Relaxed structures: ZnSe/MgSe on Zn0.5Mg0.5Se(001)

Each layer is strained to the substrate's lattice, and an alloy is one quasirandom cell.

Bulk ZnSe, strained in its (001) plane (ZnSe), relaxed in r2SCAN+rVV10:
{"group": "I-4m2", "cell": {"a": 4.095, "c": 5.465}, "sites": [["Se", "2d", 0, 0.5, 0.75], ["Zn", "2a", 0, 0, 0]]}

Bulk MgSe, strained in its (001) plane (MgSe), relaxed in r2SCAN+rVV10:
{"group": "I-4m2", "cell": {"a": 4.095, "c": 6.11}, "sites": [["Mg", "2d", 0, 0.5, 0.75], ["Se", "2b", 0, 0, 0.5]]}

A superlattice of the two layers (6 Mg, 12 Se and 6 Zn atoms), relaxed in r2SCAN:
24
Lattice="4.0949 0 0 0 4.0949 0 0 0 34.7276" pbc="T T T"
Zn 0 0 0.625
Se 2.047 0 1.996
Zn 2.047 2.047 3.367
Se 0 2.047 4.739
Zn 0 0 6.111
Se 2.047 0 7.484
Zn 2.048 2.047 8.857
Se 0 2.047 10.226
Zn 0 0 11.595
Se 2.048 0 12.961
Zn 2.048 2.047 14.329
Se 0 2.047 15.705
Mg 0 0 17.224
Se 2.047 0 18.742
Mg 2.047 2.048 20.263
Se 0 2.048 21.784
Mg 0 0 23.306
Se 2.047 0 24.829
Mg 2.047 2.047 26.352
Se 0 2.047 27.876
Mg 0 0 29.401
Se 2.047 0 30.926
Mg 2.047 2.047 32.451
Se 0 2.047 33.973
